Relaxed structures: P63/mmc Re(10-10) on Fm-3m Au(111)

8 cells of Re(10-10) on 13 of Au(111), with [1-213] along [3-41]; the film is strained by +2.1% and −4.7% in the plane and +1.1% along its normal. The learned potential PET-MAD placed the film on the substrate, for up to three pairs of terminations. DFT then relaxed up to 6 Å on each side of the interface, with the rest of the substrate held and the rest of the film rigid, and the same atoms of each slab alone.

The interface (Au65Re80), relaxed in r2SCAN+rVV10:
145
Lattice="-2.9074 10.0714 0 -7.2684 -7.5535 0 0 0 35.84" pbc="T T F"
Au -7.267 -5.878 6.86
Au -5.813 -3.36 6.86
Au -7.267 -0.842 6.86
Au -4.359 -0.842 6.86
Au -1.452 -0.842 6.86
Au -8.721 1.676 6.86
Au -5.813 1.676 6.86
Au -2.906 1.676 6.86
Au -7.267 4.194 6.86
Au -4.359 4.194 6.86
Au -1.452 4.194 6.86
Au -5.813 6.711 6.86
Au -2.906 6.711 6.86
Au -5.814 -5.04 9.288
Au -7.268 -2.522 9.288
Au -4.361 -2.522 9.288
Au -8.722 -0.004 9.288
Au -5.814 -0.004 9.288
Au -2.907 -0.004 9.288
Au -7.268 2.514 9.288
Au -4.361 2.514 9.288
Au -1.454 2.514 9.288
Au -5.814 5.032 9.288
Au -2.907 5.032 9.288
Au -4.361 7.549 9.288
Au -2.907 10.067 9.288
Au -7.268 -4.196 11.659
Au -4.361 -4.196 11.659
Au -8.722 -1.679 11.659
Au -5.815 -1.679 11.659
Au -2.907 -1.679 11.659
Au -7.268 0.839 11.659
Au -4.361 0.839 11.659
Au -1.454 0.839 11.659
Au -8.722 3.357 11.659
Au -5.815 3.357 11.659
Au -2.907 3.357 11.659
Au -4.361 5.875 11.659
Au -2.907 8.393 11.659
Au -8.731 1.63 13.932
Au -5.954 6.756 13.931
Au -7.157 -5.929 13.952
Au -7.144 -0.856 14.012
Au -4.276 -0.705 14.008
Au -2.793 1.704 13.968
Au -7.222 4.251 14.049
Au -4.388 4.292 14.041
Au -5.912 -3.396 14.072
Au -1.494 4.257 14.146
Au -2.964 6.72 14.09
Au -1.409 -0.799 14.176
Au -5.772 1.707 14.158
Au -8.517 0.03 16.225
Au -4.841 -2.084 16.288
Au -1.086 2.22 16.279
Au -7.647 2.634 16.26
Au -3.862 2.748 16.259
Au -4.947 7.46 16.287
Au -5.63 -4.75 16.669
Au -7.571 -2.645 16.687
Au -5.798 4.802 16.716
Au -3.036 5.411 16.742
Au -2.986 0.079 16.866
Au -5.763 0.678 16.889
Au -3.11 9.567 16.909
Re -2.427 2.322 18.65
Re -7.155 -5.935 18.706
Re -3.479 -2.131 18.654
Re -6.024 -1.434 18.707
Re -8.592 -0.934 18.702
Re -5.008 2.876 18.696
Re -7.493 3.635 18.707
Re -3.802 7.389 18.708
Re -5.327 -3.985 19.481
Re -7.851 -3.382 19.485
Re -1.697 -0.217 19.474
Re -4.216 0.407 19.468
Re -6.791 1.033 19.477
Re -9.291 1.674 19.478
Re -3.157 4.796 19.502
Re -5.661 5.462 19.493
Re -4.762 -1.799 21.03
Re -1.147 1.985 21.035
Re -3.686 2.616 21.036
Re -5.128 7.642 21.039
Re -7.309 -1.164 21.071
Re -6.233 3.242 21.073
Re -8.773 3.874 21.071
Re -2.583 7.011 21.076
Re -6.586 -3.681 21.884
Re -2.953 0.093 21.877
Re -5.503 0.719 21.875
Re -8.041 1.355 21.923
Re -1.863 4.493 21.874
Re -4.407 5.131 21.902
Re -6.951 5.759 21.87
Re -3.31 9.537 21.874
Re -7.137 -5.893 23.479
Re -3.498 -2.112 23.478
Re -6.038 -1.474 23.478
Re -8.587 -0.861 23.488
Re -2.409 2.298 23.479
Re -4.953 2.917 23.48
Re -7.494 3.567 23.488
Re -3.86 7.341 23.481
Re -5.315 -3.998 24.306
Re -7.859 -3.369 24.306
Re -1.681 -0.221 24.306
Re -4.224 0.408 24.306
Re -6.768 1.038 24.306
Re -9.312 1.667 24.306
Re -3.134 4.814 24.306
Re -5.678 5.444 24.306
Re -4.772 -1.796 25.914
Re -7.316 -1.166 25.914
Re -1.138 1.981 25.914
Re -3.682 2.61 25.914
Re -6.226 3.24 25.914
Re -8.77 3.869 25.914
Re -2.591 7.017 25.914
Re -5.135 7.646 25.914
Re -6.589 -3.685 26.731
Re -2.955 0.092 26.731
Re -5.499 0.722 26.731
Re -8.043 1.351 26.731
Re -1.865 4.498 26.731
Re -4.409 5.128 26.731
Re -6.953 5.757 26.731
Re -3.319 9.534 26.731
Re -7.134 -5.885 28.331
Re -3.5 -2.108 28.331
Re -6.044 -1.479 28.331
Re -8.588 -0.849 28.331
Re -2.41 2.298 28.331
Re -4.954 2.927 28.331
Re -7.498 3.557 28.331
Re -3.864 7.334 28.331
Re -5.316 -3.999 29.011
Re -7.859 -3.369 29.011
Re -1.681 -0.222 29.011
Re -4.225 0.408 29.011
Re -6.769 1.037 29.011
Re -9.313 1.667 29.011
Re -3.135 4.814 29.011
Re -5.679 5.443 29.011

The strained slab of P63/mmc Re(10-10) alone (Re80), relaxed in r2SCAN+rVV10:
80
Lattice="-2.9074 10.0714 0 -7.2684 -7.5535 0 0 0 24" pbc="T T F"
Re -7.122 -5.887 6.853
Re -3.488 -2.11 6.853
Re -6.032 -1.48 6.853
Re -8.576 -0.851 6.853
Re -2.398 2.296 6.853
Re -4.942 2.926 6.853
Re -7.486 3.555 6.853
Re -3.851 7.332 6.853
Re -5.306 -3.998 7.541
Re -7.85 -3.368 7.541
Re -1.671 -0.221 7.541
Re -4.215 0.408 7.541
Re -6.759 1.038 7.541
Re -9.303 1.667 7.541
Re -3.125 4.815 7.541
Re -5.669 5.444 7.541
Re -4.761 -1.795 9.13
Re -7.305 -1.166 9.13
Re -1.127 1.982 9.13
Re -3.671 2.611 9.13
Re -6.215 3.24 9.13
Re -8.758 3.87 9.13
Re -2.58 7.017 9.13
Re -5.124 7.647 9.13
Re -6.578 -3.683 9.976
Re -2.944 0.094 9.976
Re -5.488 0.723 9.976
Re -8.032 1.352 9.976
Re -1.854 4.5 9.976
Re -4.397 5.129 9.976
Re -6.941 5.759 9.976
Re -3.307 9.535 9.976
Re -7.123 -5.886 11.581
Re -3.489 -2.11 11.581
Re -6.033 -1.48 11.581
Re -8.577 -0.851 11.581
Re -2.399 2.297 11.581
Re -4.943 2.926 11.581
Re -7.487 3.556 11.581
Re -3.852 7.332 11.581
Re -5.305 -3.998 12.402
Re -7.849 -3.368 12.402
Re -1.671 -0.221 12.402
Re -4.215 0.408 12.402
Re -6.759 1.038 12.402
Re -9.303 1.667 12.402
Re -3.125 4.815 12.402
Re -5.669 5.444 12.402
Re -4.763 -1.796 14.011
Re -7.306 -1.166 14.011
Re -1.128 1.981 14.011
Re -3.672 2.611 14.011
Re -6.216 3.24 14.011
Re -8.76 3.87 14.011
Re -2.582 7.017 14.011
Re -5.126 7.646 14.011
Re -6.58 -3.684 14.828
Re -2.946 0.092 14.828
Re -5.49 0.722 14.828
Re -8.034 1.351 14.828
Re -1.855 4.499 14.828
Re -4.399 5.128 14.828
Re -6.943 5.758 14.828
Re -3.309 9.534 14.828
Re -7.125 -5.885 16.427
Re -3.491 -2.108 16.427
Re -6.035 -1.479 16.427
Re -8.579 -0.849 16.427
Re -2.401 2.298 16.427
Re -4.945 2.928 16.427
Re -7.489 3.557 16.427
Re -3.854 7.334 16.427
Re -5.306 -3.998 17.108
Re -7.85 -3.369 17.108
Re -1.672 -0.222 17.108
Re -4.216 0.408 17.108
Re -6.76 1.037 17.108
Re -9.304 1.667 17.108
Re -3.126 4.814 17.108
Re -5.67 5.444 17.108
